Relaxed point defects in CaGd2O4 (Fd-3m)

Each is one defect in a periodic cell, named by the atoms that it adds and removes. Nearby atoms may have rearranged, and its site needn't be the most stable one. Unless it was free, the lattice is the bulk crystal's, which may come from another functional.

One interstitial H atom (Ca8Gd16HO32, net moment 1 μB), relaxed in r2SCAN with the lattice free:
57
Lattice="-9.7329 0.0058 0.0057 -0.0058 9.7483 -0.0052 0.0057 0.0052 -9.7484" pbc="T T T"
O -2.528 0.124 -9.627
O -4.732 2.313 -9.645
O -7.407 4.994 -9.643
O -9.614 7.189 -9.643
Ca -8.549 1.222 -8.529
Ca -3.655 6.078 -8.54
H -0.89 2.036 -7.712
O -4.731 0.107 -7.438
O -2.619 2.362 -7.39
O -9.614 4.98 -7.449
O -7.416 7.18 -7.436
Gd -4.907 2.42 -7.331
Gd -7.303 4.869 -7.322
Gd -0.007 7.276 -7.323
Gd -2.42 9.733 -7.321
O -7.192 2.546 -7.205
O -4.992 4.745 -7.206
O -2.33 7.428 -7.204
O -0.095 9.547 -7.195
Ca -1.191 3.676 -6.075
Ca -6.085 8.522 -6.107
O -4.992 2.546 -5.007
O -7.189 4.748 -5.004
O -0.126 7.402 -4.999
O -2.314 9.626 -5.011
Gd -7.303 2.429 -4.882
Gd -4.869 4.862 -4.89
Gd -2.442 7.308 -4.879
Gd -9.723 9.726 -4.884
O -7.407 0.108 -4.757
O -9.613 2.302 -4.771
O -2.557 4.993 -4.758
O -4.758 7.184 -4.767
Ca -3.655 1.212 -3.673
Ca -8.513 6.09 -3.661
O -9.613 0.108 -2.562
O -7.416 2.316 -2.571
O -4.757 4.984 -2.567
O -2.56 7.189 -2.562
Gd -0.007 2.429 -2.475
Gd -2.442 4.872 -2.444
Gd -4.88 7.302 -2.449
Gd -7.304 9.75 -2.439
O -2.33 2.548 -2.323
O -0.126 4.752 -2.349
O -7.189 7.429 -2.322
O -4.984 9.623 -2.33
Ca -6.085 3.644 -1.229
Ca -1.216 8.519 -1.232
O -0.095 2.556 -0.204
O -2.314 4.741 -0.126
O -4.984 7.421 -0.128
O -7.18 9.629 -0.122
Gd -2.42 2.431 -0.018
Gd -9.723 4.867 -0.025
Gd -7.304 7.313 -0.001
Gd -4.862 9.736 -0.015
